Relaxed structures from a DFT study of a vacancy of N at the 180° domain wall on (21-30) in wurtzite AlN

They can include metastable forms and reference structures, such as a clean host or a free molecule. Learned potentials proposed many of the starting structures, and made any amorphous part.

The defect with the wall at one place (Al162N161, charge +3), relaxed in r2SCAN+rVV10:
323
Lattice="14.9181 0 0 0 8.2116 0 -0.0002 2.931 27.5021" pbc="T T T"
N 2.631 0.237 0.372
N 7.602 0.24 0.378
N 12.578 0.239 0.379
Al 14.49 0.249 0.402
Al 4.548 0.251 0.394
Al 9.516 0.251 0.401
N 0.148 1.978 0.723
Al 2.064 1.966 0.733
N 5.114 1.983 0.713
Al 7.031 1.969 0.733
N 10.089 1.98 0.723
Al 12.002 1.967 0.738
N 2.627 5.524 1.395
Al 4.549 5.528 1.416
N 7.599 5.527 1.4
Al 9.518 5.529 1.422
N 12.574 5.527 1.402
Al 14.492 5.529 1.423
N 0.161 7.275 1.713
Al 2.047 7.27 1.714
N 5.131 7.277 1.71
Al 7.017 7.271 1.715
N 10.104 7.276 1.715
Al 11.989 7.271 1.718
N 2.645 2.588 2.39
Al 4.534 2.587 2.395
N 7.614 2.589 2.392
Al 9.504 2.587 2.399
N 12.59 2.589 2.394
Al 14.479 2.586 2.4
N 0.159 4.338 2.729
Al 2.05 4.344 2.73
N 5.13 4.339 2.728
Al 7.02 4.345 2.731
N 10.103 4.339 2.73
Al 11.993 4.344 2.732
N 2.64 7.865 3.401
Al 4.536 7.867 3.413
N 7.612 7.866 3.403
Al 9.508 7.867 3.415
N 12.586 7.866 3.403
Al 14.482 7.867 3.415
N 0.156 1.411 3.745
Al 2.053 1.41 3.749
N 5.127 1.412 3.743
Al 7.023 1.411 3.75
N 10.099 1.412 3.745
Al 11.996 1.41 3.751
N 2.642 4.929 4.419
Al 4.537 4.929 4.426
N 7.613 4.93 4.42
Al 9.509 4.929 4.426
N 12.588 4.929 4.42
Al 14.483 4.928 4.426
N 0.156 6.687 4.755
Al 2.054 6.688 4.756
N 5.127 6.688 4.755
Al 7.025 6.689 4.757
N 10.1 6.688 4.755
Al 11.998 6.688 4.756
N 2.642 1.998 5.438
Al 4.54 1.998 5.439
N 7.613 1.999 5.439
Al 9.511 1.998 5.439
N 12.587 1.999 5.439
Al 14.485 1.997 5.438
N 0.156 3.756 5.773
Al 2.052 3.757 5.769
N 5.127 3.757 5.775
Al 7.023 3.758 5.769
N 10.1 3.757 5.774
Al 11.996 3.757 5.768
Al 4.538 7.276 6.446
Al 9.509 7.276 6.445
N 12.587 7.274 6.45
Al 14.484 7.275 6.444
N 2.641 7.273 6.45
N 7.613 7.274 6.45
N 0.155 0.82 6.789
Al 2.051 0.819 6.781
N 5.126 0.821 6.792
Al 7.021 0.819 6.781
N 10.099 0.82 6.79
Al 11.994 0.819 6.779
N 2.645 4.347 7.465
Al 4.535 4.342 7.465
N 7.616 4.348 7.465
Al 9.506 4.342 7.463
N 12.591 4.348 7.464
Al 14.481 4.342 7.462
N 0.158 6.096 7.801
Al 2.048 6.099 7.799
N 5.129 6.098 7.804
Al 7.018 6.1 7.799
N 10.102 6.097 7.801
Al 11.991 6.099 7.797
N 2.647 1.409 8.483
Al 4.532 1.416 8.481
N 7.616 1.41 8.482
Al 9.502 1.416 8.476
N 12.592 1.41 8.479
Al 14.477 1.415 8.475
N 0.143 3.159 8.792
Al 2.064 3.157 8.776
N 5.112 3.161 8.798
Al 7.033 3.159 8.777
N 10.086 3.159 8.791
Al 12.005 3.157 8.773
N 2.631 6.703 9.479
Al 4.547 6.718 9.465
N 7.601 6.706 9.477
Al 9.516 6.718 9.459
N 12.577 6.705 9.475
Al 14.491 6.717 9.458
N 0.147 8.446 9.81
Al 2.063 8.434 9.796
N 5.115 8.448 9.821
Al 7.03 8.436 9.798
N 10.09 8.447 9.81
Al 12.003 8.436 9.791
Al 0.243 3.77 10.551
N 2.156 3.758 10.572
Al 5.218 3.771 10.561
N 7.129 3.76 10.569
Al 10.187 3.771 10.552
N 12.102 3.759 10.564
Al 2.733 5.487 10.893
N 4.644 5.501 10.912
Al 7.703 5.489 10.892
N 9.618 5.5 10.901
Al 12.673 5.488 10.887
N 14.589 5.498 10.903
N 2.158 9.045 11.595
Al 5.219 9.05 11.584
N 7.135 9.046 11.59
Al 10.186 9.05 11.57
N 12.107 9.047 11.583
Al 0.24 9.051 11.564
Al 2.751 2.577 11.875
N 4.634 2.586 11.91
Al 7.722 2.579 11.875
N 9.607 2.586 11.898
Al 12.69 2.579 11.868
N 14.577 2.585 11.9
Al 0.264 6.102 12.545
Al 10.207 6.106 12.548
N 2.151 6.108 12.587
Al 5.24 6.108 12.56
N 7.127 6.109 12.581
N 12.098 6.107 12.578
Al 2.755 7.862 12.89
N 4.639 7.862 12.93
Al 7.723 7.864 12.89
N 9.614 7.859 12.908
Al 12.683 7.862 12.881
N 14.577 7.853 12.899
Al 0.266 3.183 13.56
N 2.157 3.172 13.601
Al 5.244 3.177 13.581
N 7.136 3.173 13.595
Al 10.209 3.177 13.568
N 12.108 3.176 13.59
Al 2.76 4.928 13.907
N 4.65 4.934 13.942
Al 7.727 4.93 13.909
N 9.624 4.933 13.926
Al 12.691 4.931 13.908
N 14.594 4.936 13.94
Al 0.267 8.46 14.527
N 2.156 8.447 14.63
N 12.111 8.449 14.606
Al 5.254 8.456 14.595
N 7.142 8.453 14.61
Al 10.21 8.453 14.569
Al 2.764 2.001 14.925
Al 7.732 2 14.925
N 9.632 1.997 14.94
Al 12.681 1.999 14.917
N 14.592 1.992 14.937
N 4.651 2 14.957
Al 0.288 5.528 15.589
N 2.174 5.52 15.635
Al 5.264 5.517 15.608
N 7.15 5.518 15.624
Al 10.208 5.519 15.593
N 12.112 5.522 15.627
Al 2.806 7.264 15.927
Al 7.728 7.277 15.936
N 9.625 7.279 15.94
Al 12.673 7.277 15.938
N 4.678 7.28 15.98
N 14.584 7.279 15.95
Al 0.268 2.614 16.568
Al 5.267 2.582 16.628
N 7.152 2.584 16.641
Al 10.216 2.588 16.609
N 12.124 2.588 16.64
N 2.159 2.592 16.657
Al 2.809 4.349 16.945
N 4.681 4.347 16.994
Al 7.732 4.342 16.957
N 9.63 4.341 16.96
Al 12.67 4.353 16.962
N 14.587 4.367 16.975
Al 0.409 8.126 17.348
Al 10.161 7.926 17.578
N 12.1 7.882 17.64
N 2.175 7.865 17.67
Al 5.289 7.86 17.66
N 7.197 7.858 17.67
N 4.682 9.62 18.002
Al 7.736 9.64 17.995
Al 12.678 9.634 17.996
Al 2.81 9.653 18.006
N 9.636 9.652 17.999
N 14.6 9.655 18.001
Al 0.404 4.565 18.61
Al 10.16 4.838 18.657
N 2.178 4.941 18.681
Al 5.291 4.937 18.677
N 7.199 4.941 18.679
N 12.1 4.903 18.674
Al 2.791 6.697 19.02
N 4.67 6.693 19.018
Al 7.787 6.694 19.018
N 9.802 6.694 19.018
Al 11.993 6.694 19.021
Al 0.293 10.168 19.721
N 2.18 10.218 19.695
Al 5.277 10.21 19.697
N 7.16 10.21 19.694
Al 10.214 10.202 19.707
N 12.125 10.204 19.696
N 14.598 3.742 20.045
N 4.685 3.763 20.027
N 9.632 3.743 20.05
Al 2.813 3.756 20.067
Al 7.736 3.753 20.052
Al 12.68 3.755 20.05
N 2.178 7.278 20.706
Al 5.289 7.274 20.715
N 7.196 7.272 20.702
N 12.095 7.283 20.742
Al 10.16 7.304 20.819
N 4.683 9.033 21.046
Al 0.416 7.406 21.127
Al 7.732 9.05 21.07
Al 12.673 9.043 21.072
N 14.586 9.046 21.068
Al 2.812 9.066 21.065
N 9.63 9.056 21.068
N 2.178 4.344 21.723
Al 5.268 4.338 21.745
N 7.154 4.339 21.731
N 12.116 4.343 21.725
Al 0.291 4.339 21.756
Al 10.21 4.335 21.756
Al 2.808 6.078 22.102
N 4.68 6.106 22.058
Al 7.729 6.094 22.098
N 9.625 6.09 22.095
Al 12.675 6.094 22.095
N 14.585 6.087 22.084
N 2.159 9.617 22.733
Al 5.257 9.622 22.77
N 7.147 9.622 22.75
Al 10.211 9.633 22.786
N 12.116 9.625 22.751
Al 0.267 9.669 22.821
Al 2.768 3.168 23.105
N 4.654 3.17 23.076
Al 7.734 3.169 23.106
N 9.629 3.174 23.094
Al 12.687 3.176 23.108
N 14.591 3.193 23.087
N 2.155 6.684 23.745
Al 0.264 6.677 23.85
Al 5.252 6.693 23.783
N 7.141 6.687 23.765
Al 10.209 6.686 23.805
N 12.111 6.684 23.766
Al 2.761 8.443 24.118
N 4.648 8.446 24.094
Al 7.731 8.444 24.12
N 9.627 8.446 24.107
Al 12.688 8.444 24.124
N 14.595 8.442 24.096
Al 0.264 3.757 24.819
N 2.152 3.757 24.768
Al 5.242 3.755 24.799
N 7.13 3.76 24.776
Al 10.206 3.756 24.812
N 12.099 3.759 24.779
Al 2.757 5.507 25.142
N 4.64 5.512 25.106
Al 7.725 5.511 25.143
N 9.615 5.509 25.127
N 14.576 5.502 25.136
Al 12.684 5.508 25.152
Al 0.265 9.04 25.834
N 2.147 9.031 25.784
Al 5.239 9.041 25.818
N 7.123 9.033 25.791
Al 10.208 9.041 25.828
N 12.096 9.032 25.795
Al 2.735 10.779 26.114
N 4.649 10.785 26.1
Al 7.704 10.782 26.117
N 9.624 10.784 26.112
Al 12.672 10.781 26.121
N 14.593 10.781 26.106
Al 0.243 6.128 26.823
N 2.156 6.116 26.784
Al 5.22 6.13 26.801
N 7.132 6.118 26.79
Al 10.187 6.13 26.815
N 12.102 6.118 26.797
Al 2.733 7.846 27.137
Al 7.703 7.848 27.14
Al 12.672 7.847 27.144
N 4.643 7.86 27.123
N 9.617 7.86 27.132
N 14.587 7.858 27.129

The defect with the wall at one place (Al162N161, charge +3), relaxed in r2SCAN+rVV10:
323
Lattice="14.9181 0 0 0 8.2116 0 -0.0002 2.931 27.5021" pbc="T T T"
N 2.655 0.241 0.37
N 7.627 0.241 0.375
N 12.601 0.239 0.378
Al 4.57 0.252 0.358
Al 9.539 0.252 0.367
Al 14.514 0.251 0.357
N 0.168 1.979 0.709
Al 2.083 1.969 0.693
N 5.139 1.982 0.707
Al 7.053 1.97 0.698
N 10.113 1.983 0.718
Al 12.024 1.968 0.699
N 2.65 5.529 1.39
Al 4.571 5.531 1.376
N 7.622 5.528 1.396
Al 9.538 5.531 1.39
N 12.599 5.526 1.401
Al 14.516 5.532 1.369
N 0.18 7.278 1.706
Al 2.067 7.272 1.674
N 5.149 7.279 1.705
Al 7.035 7.272 1.681
N 10.123 7.279 1.716
Al 12.006 7.27 1.681
N 2.659 2.588 2.384
Al 4.55 2.587 2.354
N 7.63 2.591 2.387
Al 9.517 2.59 2.366
N 12.606 2.59 2.393
Al 14.493 2.583 2.351
N 0.18 4.335 2.706
Al 2.074 4.343 2.687
N 5.143 4.34 2.714
Al 7.034 4.346 2.696
N 10.118 4.343 2.736
Al 12.002 4.343 2.696
N 2.649 7.869 3.396
Al 4.548 7.87 3.374
N 7.62 7.866 3.401
Al 9.513 7.87 3.387
N 12.599 7.865 3.407
Al 14.491 7.876 3.366
N 0.163 1.417 3.746
Al 2.066 1.413 3.713
N 5.133 1.414 3.732
Al 7.03 1.411 3.715
N 10.107 1.416 3.748
Al 11.996 1.409 3.713
Al 14.49 4.942 4.333
N 2.646 4.93 4.412
Al 4.547 4.935 4.375
N 7.615 4.934 4.416
Al 9.503 4.938 4.402
N 12.601 4.928 4.435
N 0.165 6.685 4.744
Al 2.076 6.692 4.723
N 5.125 6.69 4.746
Al 7.025 6.693 4.731
Al 11.993 6.694 4.731
N 10.106 6.693 4.763
N 2.645 2.003 5.433
Al 4.549 2 5.399
N 7.607 2 5.43
Al 9.493 1.998 5.414
N 12.583 2.002 5.44
Al 14.469 2.01 5.394
Al 11.951 3.745 5.733
Al 2.083 3.758 5.744
N 5.132 3.76 5.746
Al 7.029 3.758 5.742
N 0.173 3.76 5.756
N 10.079 3.762 5.786
N 2.633 7.281 6.447
Al 4.541 7.281 6.415
N 7.605 7.277 6.447
Al 9.49 7.275 6.434
Al 14.488 7.307 6.374
N 12.597 7.285 6.463
N 0.17 0.848 6.781
Al 2.086 0.835 6.767
N 5.127 0.822 6.766
Al 7.025 0.824 6.763
N 10.076 0.829 6.8
Al 11.948 0.831 6.751
Al 14.349 4.607 7.155
N 2.656 4.364 7.446
Al 4.596 4.408 7.384
N 7.56 4.339 7.476
Al 9.468 4.341 7.466
N 12.583 4.347 7.476
N 0.157 6.136 7.807
Al 2.079 6.116 7.802
N 5.121 6.133 7.805
Al 7.021 6.122 7.801
N 10.075 6.101 7.808
Al 11.947 6.135 7.812
Al 14.354 1.047 8.416
Al 4.597 1.319 8.463
N 2.657 1.385 8.48
N 7.558 1.423 8.485
Al 9.466 1.419 8.483
N 12.58 1.422 8.487
Al 2.763 3.175 8.827
N 4.954 3.176 8.825
Al 6.969 3.175 8.825
N 10.087 3.174 8.824
Al 11.967 3.178 8.826
Al 14.464 6.649 9.527
N 2.632 6.685 9.502
Al 4.542 6.684 9.513
N 7.597 6.691 9.5
Al 9.48 6.691 9.502
N 12.577 6.699 9.501
N 10.072 8.456 9.833
N 0.159 8.435 9.851
Al 2.077 8.449 9.856
N 5.125 8.437 9.857
Al 7.022 8.446 9.858
Al 11.944 8.449 9.873
N 2.661 3.764 10.548
N 7.561 3.753 10.508
Al 9.468 3.756 10.521
N 12.58 3.759 10.513
Al 4.597 3.785 10.625
Al 14.342 3.887 10.932
N 0.171 5.527 10.874
Al 2.084 5.524 10.878
N 5.127 5.537 10.874
Al 7.025 5.532 10.876
N 10.074 5.515 10.852
Al 11.945 5.548 10.871
N 2.641 9.036 11.531
N 7.603 9.032 11.537
N 12.579 9.037 11.529
Al 4.547 9.028 11.562
Al 9.489 9.031 11.551
Al 14.466 9.031 11.563
N 0.172 2.568 11.89
Al 2.082 2.575 11.901
N 5.132 2.571 11.901
Al 7.028 2.575 11.904
N 10.077 2.588 11.864
Al 11.949 2.559 11.909
N 12.597 6.099 12.539
N 2.641 6.106 12.557
Al 4.546 6.114 12.592
N 7.61 6.103 12.556
Al 9.5 6.103 12.576
Al 14.489 6.15 12.627
N 0.166 7.886 12.893
Al 2.07 7.869 12.914
N 5.128 7.867 12.9
Al 7.023 7.862 12.913
N 10.102 7.863 12.882
Al 11.988 7.861 12.912
N 2.646 3.165 13.572
Al 4.548 3.168 13.611
N 7.616 3.169 13.571
Al 9.505 3.174 13.59
N 12.601 3.165 13.552
Al 14.493 3.159 13.656
N 0.162 4.924 13.902
Al 2.069 4.925 13.93
N 5.129 4.927 13.913
Al 7.026 4.926 13.927
N 10.109 4.928 13.901
Al 11.996 4.924 13.924
Al 4.55 8.449 14.618
Al 9.514 8.448 14.605
Al 14.493 8.45 14.625
N 2.658 8.452 14.585
N 7.627 8.453 14.582
N 12.605 8.45 14.575
N 0.18 1.983 14.942
N 5.142 1.991 14.933
Al 7.032 1.992 14.95
N 10.117 1.993 14.912
Al 12 1.988 14.948
Al 2.073 1.99 14.958
N 2.661 5.513 15.601
Al 4.549 5.522 15.634
N 7.634 5.515 15.598
Al 9.517 5.522 15.625
N 12.61 5.512 15.59
Al 14.492 5.522 15.64
N 0.163 7.262 15.912
Al 2.085 7.262 15.927
N 5.133 7.265 15.918
Al 7.052 7.263 15.923
N 10.107 7.266 15.906
Al 12.022 7.261 15.921
N 2.654 2.599 16.603
Al 4.57 2.611 16.621
N 7.625 2.599 16.596
Al 9.537 2.612 16.607
N 12.601 2.597 16.59
Al 14.514 2.61 16.63
N 0.169 4.339 16.936
N 5.14 4.341 16.938
Al 7.054 4.33 16.946
N 10.114 4.341 16.929
Al 12.024 4.327 16.943
Al 2.085 4.329 16.951
Al 0.267 7.874 17.71
N 2.179 7.863 17.688
Al 5.241 7.875 17.71
N 7.155 7.864 17.686
Al 10.209 7.874 17.702
N 12.125 7.861 17.681
Al 2.754 9.591 18.047
N 4.668 9.604 18.031
Al 7.726 9.593 18.041
N 9.642 9.607 18.021
Al 12.693 9.589 18.041
N 14.609 9.602 18.031
Al 0.265 4.941 18.731
N 2.183 4.939 18.71
Al 5.238 4.942 18.73
N 7.158 4.939 18.708
Al 10.208 4.941 18.724
N 12.129 4.937 18.704
Al 2.768 6.683 19.026
N 4.652 6.689 19.023
Al 7.74 6.684 19.023
N 9.626 6.689 19.018
Al 12.71 6.682 19.022
N 14.596 6.688 19.021
Al 0.278 10.21 19.709
N 2.167 10.213 19.702
Al 5.253 10.211 19.707
N 7.142 10.213 19.7
Al 10.223 10.211 19.703
N 12.112 10.212 19.698
Al 2.764 3.756 20.041
N 4.654 3.751 20.038
Al 7.736 3.757 20.039
N 9.627 3.752 20.036
Al 12.707 3.756 20.038
N 14.598 3.75 20.037
Al 0.274 7.279 20.723
N 2.17 7.278 20.712
Al 5.249 7.28 20.724
N 7.145 7.278 20.711
Al 10.22 7.279 20.721
N 12.116 7.277 20.709
Al 2.76 9.034 21.059
N 4.657 9.036 21.053
Al 7.733 9.034 21.058
N 9.63 9.036 21.051
Al 12.704 9.034 21.058
N 14.601 9.035 21.053
Al 0.273 4.34 21.735
N 2.169 4.342 21.728
Al 5.248 4.341 21.735
N 7.143 4.342 21.728
Al 10.219 4.341 21.734
N 12.115 4.341 21.727
Al 2.758 6.101 22.065
N 4.656 6.1 22.064
Al 7.731 6.101 22.065
N 9.629 6.1 22.064
Al 12.702 6.101 22.064
N 14.601 6.099 22.063
Al 0.271 9.621 22.746
N 2.169 9.623 22.747
Al 5.245 9.622 22.747
N 7.143 9.623 22.747
Al 10.216 9.622 22.747
N 12.114 9.622 22.746
Al 2.761 3.17 23.077
N 4.656 3.169 23.082
Al 7.734 3.17 23.077
N 9.629 3.169 23.083
Al 12.705 3.17 23.077
N 14.6 3.168 23.081
Al 0.273 6.688 23.752
N 2.17 6.686 23.758
Al 5.247 6.688 23.753
N 7.144 6.686 23.758
Al 10.218 6.688 23.754
N 12.115 6.686 23.759
Al 2.762 8.443 24.087
N 4.658 8.444 24.098
Al 7.735 8.443 24.089
N 9.631 8.445 24.1
Al 12.706 8.443 24.089
N 14.601 8.444 24.097
Al 0.276 3.754 24.77
N 2.166 3.76 24.772
Al 5.25 3.755 24.771
N 7.141 3.76 24.773
Al 10.221 3.755 24.773
N 12.112 3.759 24.773
Al 2.765 5.511 25.105
N 4.654 5.51 25.109
Al 7.738 5.512 25.107
N 9.627 5.51 25.112
Al 12.709 5.511 25.107
N 14.598 5.509 25.109
Al 0.279 9.039 25.783
N 2.164 9.034 25.787
Al 5.255 9.04 25.785
N 7.14 9.034 25.79
Al 10.224 9.04 25.789
N 12.11 9.033 25.791
Al 2.751 10.781 26.081
N 4.67 10.783 26.099
Al 7.724 10.783 26.085
N 9.644 10.785 26.106
Al 12.693 10.781 26.084
N 14.613 10.783 26.1
Al 0.266 6.13 26.766
N 2.18 6.118 26.783
Al 5.241 6.131 26.767
N 7.155 6.118 26.785
Al 10.209 6.13 26.773
N 12.126 6.115 26.787
Al 2.754 7.848 27.099
Al 7.726 7.849 27.106
Al 12.694 7.846 27.104
N 4.667 7.859 27.119
N 9.642 7.86 27.129
N 14.609 7.858 27.118

The defect with the wall at one place (Al162N161, charge +3), relaxed in r2SCAN+rVV10:
323
Lattice="14.9181 0 0 0 8.2116 0 -0.0002 2.931 27.5021" pbc="T T T"
N 2.639 0.239 0.374
N 7.61 0.24 0.374
N 12.585 0.24 0.377
Al 14.499 0.25 0.38
Al 4.553 0.25 0.378
Al 9.524 0.25 0.38
N 0.153 1.98 0.714
Al 2.068 1.968 0.714
N 5.123 1.981 0.713
Al 7.038 1.969 0.714
N 10.097 1.98 0.714
Al 12.011 1.968 0.716
N 2.636 5.526 1.396
Al 4.556 5.528 1.399
N 7.608 5.527 1.396
Al 9.527 5.528 1.4
N 12.583 5.526 1.398
Al 14.502 5.527 1.401
N 0.168 7.275 1.709
Al 2.053 7.27 1.696
N 5.138 7.276 1.708
Al 7.024 7.271 1.695
N 10.112 7.276 1.708
Al 11.997 7.27 1.696
N 2.651 2.588 2.389
Al 4.54 2.586 2.377
N 7.622 2.589 2.387
Al 9.512 2.586 2.376
N 12.597 2.588 2.389
Al 14.486 2.586 2.377
N 0.166 4.337 2.726
Al 2.056 4.343 2.711
N 5.137 4.339 2.726
Al 7.027 4.344 2.71
N 10.11 4.338 2.725
Al 12 4.343 2.711
N 2.647 7.865 3.401
Al 4.542 7.867 3.394
N 7.618 7.866 3.398
Al 9.514 7.867 3.392
N 12.593 7.865 3.4
Al 14.488 7.866 3.392
N 0.162 1.41 3.74
Al 2.059 1.41 3.73
N 5.132 1.412 3.741
Al 7.029 1.41 3.729
N 10.106 1.411 3.739
Al 12.002 1.409 3.729
N 2.647 4.928 4.418
Al 4.543 4.928 4.407
N 7.618 4.93 4.415
Al 9.514 4.928 4.405
N 12.594 4.928 4.417
Al 14.489 4.926 4.406
N 0.163 6.685 4.749
Al 2.061 6.687 4.738
Al 7.029 6.688 4.735
N 10.106 6.687 4.748
Al 12.003 6.687 4.734
N 5.131 6.688 4.753
N 2.646 1.997 5.437
Al 4.545 1.998 5.42
N 7.617 1.999 5.433
Al 9.515 1.997 5.417
N 12.593 1.997 5.435
Al 14.49 1.995 5.417
Al 7.026 3.757 5.748
Al 11.999 3.755 5.747
N 0.162 3.753 5.772
Al 2.058 3.756 5.75
N 5.131 3.757 5.772
N 10.105 3.756 5.768
Al 4.543 7.277 6.428
N 7.614 7.275 6.443
Al 9.509 7.277 6.419
N 12.592 7.272 6.446
Al 14.488 7.275 6.417
N 2.645 7.272 6.453
N 0.16 0.818 6.79
Al 2.058 0.817 6.763
N 5.128 0.822 6.791
Al 7.024 0.819 6.761
N 10.103 0.82 6.786
Al 11.996 0.817 6.759
Al 9.505 4.341 7.441
Al 14.483 4.336 7.442
N 2.649 4.346 7.465
Al 4.543 4.343 7.45
N 7.617 4.348 7.458
N 12.595 4.346 7.461
N 0.166 6.091 7.792
Al 2.059 6.098 7.788
N 5.13 6.1 7.801
Al 7.02 6.1 7.777
N 10.099 6.097 7.789
Al 11.982 6.095 7.77
N 2.65 1.407 8.485
Al 4.542 1.419 8.468
N 7.619 1.41 8.475
Al 9.502 1.416 8.458
N 12.598 1.409 8.478
Al 14.478 1.418 8.453
N 0.149 3.158 8.801
Al 2.074 3.155 8.759
N 5.115 3.165 8.8
Al 7.039 3.158 8.758
N 10.089 3.16 8.784
Al 12.003 3.156 8.756
Al 9.504 6.724 9.428
Al 14.454 6.724 9.395
N 2.642 6.695 9.493
Al 4.574 6.725 9.455
N 7.593 6.707 9.469
N 12.567 6.704 9.466
N 0.151 8.428 9.812
Al 2.083 8.432 9.787
Al 7.036 8.441 9.787
N 10.089 8.446 9.808
Al 11.995 8.439 9.778
N 5.117 8.457 9.825
Al 0.264 3.781 10.539
Al 10.181 3.771 10.535
N 2.165 3.759 10.575
Al 5.249 3.768 10.555
N 7.149 3.756 10.56
N 12.103 3.763 10.562
Al 2.803 5.465 10.876
N 4.686 5.505 10.917
Al 7.702 5.491 10.877
N 9.618 5.505 10.876
Al 12.644 5.492 10.878
N 14.568 5.497 10.893
Al 0.224 9.082 11.526
Al 5.248 9.049 11.586
N 7.152 9.044 11.585
N 12.123 9.047 11.579
N 2.142 9.054 11.605
Al 10.187 9.051 11.562
Al 2.798 2.579 11.855
N 4.662 2.59 11.916
Al 7.727 2.578 11.87
N 9.613 2.583 11.882
Al 12.659 2.591 11.873
N 14.564 2.614 11.902
Al 0.412 6.391 12.227
Al 10.153 6.171 12.491
N 2.165 6.112 12.582
Al 5.283 6.105 12.577
N 7.182 6.103 12.591
N 12.078 6.13 12.556
Al 2.801 7.898 12.921
N 4.667 7.859 12.924
Al 7.728 7.882 12.914
N 9.62 7.89 12.923
Al 12.668 7.876 12.911
N 14.582 7.891 12.92
Al 0.397 2.817 13.533
Al 10.15 3.084 13.58
N 12.089 3.148 13.592
N 2.17 3.186 13.6
Al 5.283 3.183 13.6
N 7.19 3.184 13.597
Al 2.781 4.941 13.938
N 4.661 4.938 13.938
Al 7.779 4.935 13.939
N 9.791 4.938 13.938
Al 11.984 4.938 13.937
Al 0.287 8.409 14.639
N 7.152 8.45 14.616
Al 10.208 8.443 14.629
N 12.118 8.445 14.614
N 2.173 8.458 14.614
Al 5.27 8.451 14.62
N 4.678 2.005 14.947
Al 2.804 1.998 14.985
Al 7.727 1.994 14.97
N 9.625 1.985 14.97
Al 12.672 1.998 14.967
N 14.591 1.984 14.963
N 2.172 5.521 15.625
Al 5.283 5.516 15.635
N 7.19 5.513 15.622
Al 10.154 5.546 15.737
N 12.091 5.525 15.658
Al 0.411 5.647 16.041
Al 2.806 7.309 15.984
N 4.678 7.275 15.966
Al 7.727 7.292 15.99
N 9.624 7.297 15.989
Al 12.669 7.285 15.989
N 14.582 7.287 15.986
N 2.175 2.585 16.644
N 12.113 2.584 16.645
Al 0.288 2.58 16.675
Al 5.264 2.58 16.666
N 7.15 2.58 16.652
Al 10.207 2.577 16.675
Al 2.805 4.32 17.021
N 4.677 4.349 16.978
Al 7.725 4.335 17.018
N 9.622 4.332 17.015
Al 12.672 4.336 17.012
N 14.582 4.329 17.002
Al 0.267 7.91 17.736
N 2.158 7.859 17.652
Al 5.256 7.864 17.689
N 7.145 7.863 17.67
Al 10.211 7.874 17.704
N 12.114 7.866 17.668
Al 2.766 9.621 18.029
N 4.653 9.622 17.997
Al 7.731 9.622 18.03
N 9.629 9.626 18.015
Al 12.685 9.628 18.03
N 14.59 9.645 18.007
N 2.155 4.928 18.665
Al 5.252 4.934 18.704
N 7.141 4.932 18.685
Al 10.209 4.928 18.725
N 12.112 4.928 18.685
Al 0.265 4.919 18.769
Al 2.76 6.689 19.041
N 4.648 6.689 19.014
Al 7.73 6.69 19.043
N 9.628 6.689 19.025
Al 12.687 6.689 19.045
N 14.596 6.686 19.014
Al 0.264 10.21 19.735
N 2.158 10.207 19.692
Al 5.243 10.209 19.716
N 7.136 10.209 19.699
Al 10.207 10.209 19.729
N 12.106 10.208 19.702
N 4.646 3.757 20.027
N 9.621 3.754 20.047
N 14.583 3.747 20.055
Al 2.757 3.752 20.057
Al 7.725 3.755 20.059
Al 12.683 3.752 20.067
Al 0.263 7.276 20.745
N 2.157 7.274 20.706
Al 5.239 7.277 20.731
N 7.134 7.276 20.713
Al 10.207 7.276 20.741
N 12.107 7.275 20.716
N 4.645 9.035 21.047
Al 2.751 9.033 21.07
Al 7.722 9.034 21.072
N 9.619 9.033 21.057
Al 12.69 9.033 21.075
N 14.589 9.031 21.052
N 2.156 4.342 21.723
Al 5.235 4.343 21.744
N 7.13 4.343 21.729
N 12.101 4.343 21.735
Al 0.261 4.341 21.765
Al 10.204 4.343 21.757
Al 2.749 6.1 22.082
N 4.643 6.101 22.062
Al 7.72 6.101 22.084
N 9.617 6.101 22.071
Al 12.69 6.1 22.089
N 14.588 6.098 22.068
N 2.156 9.621 22.743
N 7.129 9.622 22.747
N 12.102 9.621 22.75
Al 0.258 9.619 22.767
Al 5.233 9.621 22.76
Al 10.203 9.621 22.767
Al 2.749 3.168 23.093
N 4.642 3.169 23.078
Al 7.719 3.169 23.095
N 9.615 3.168 23.087
Al 12.69 3.168 23.1
N 14.587 3.165 23.088
Al 0.26 6.688 23.775
N 2.156 6.685 23.757
Al 5.233 6.688 23.77
N 7.129 6.686 23.76
Al 10.204 6.688 23.775
N 12.102 6.686 23.764
Al 2.748 8.442 24.106
N 4.642 8.445 24.097
Al 7.72 8.443 24.107
N 9.615 8.444 24.103
Al 12.691 8.442 24.11
N 14.588 8.443 24.101
Al 0.262 3.753 24.794
N 2.152 3.759 24.771
Al 5.234 3.754 24.787
N 7.123 3.759 24.774
Al 10.205 3.754 24.793
N 12.097 3.759 24.777
Al 2.75 5.511 25.124
N 4.638 5.51 25.11
Al 7.721 5.511 25.125
N 9.611 5.509 25.114
Al 12.694 5.511 25.128
N 14.584 5.508 25.113
Al 0.264 9.038 25.807
N 2.149 9.033 25.789
Al 5.237 9.039 25.803
N 7.122 9.033 25.791
Al 10.209 9.039 25.807
N 12.095 9.033 25.793
Al 2.734 10.781 26.1
N 4.652 10.783 26.101
Al 7.705 10.781 26.101
N 9.624 10.783 26.105
Al 12.678 10.781 26.104
N 14.598 10.782 26.105
Al 0.25 6.128 26.788
N 2.164 6.116 26.785
Al 5.221 6.129 26.786
N 7.136 6.117 26.786
Al 10.194 6.128 26.789
N 12.109 6.117 26.789
Al 2.736 7.847 27.121
Al 7.708 7.847 27.122
Al 12.681 7.847 27.124
N 4.649 7.858 27.123
N 9.622 7.857 27.126
N 14.595 7.857 27.125
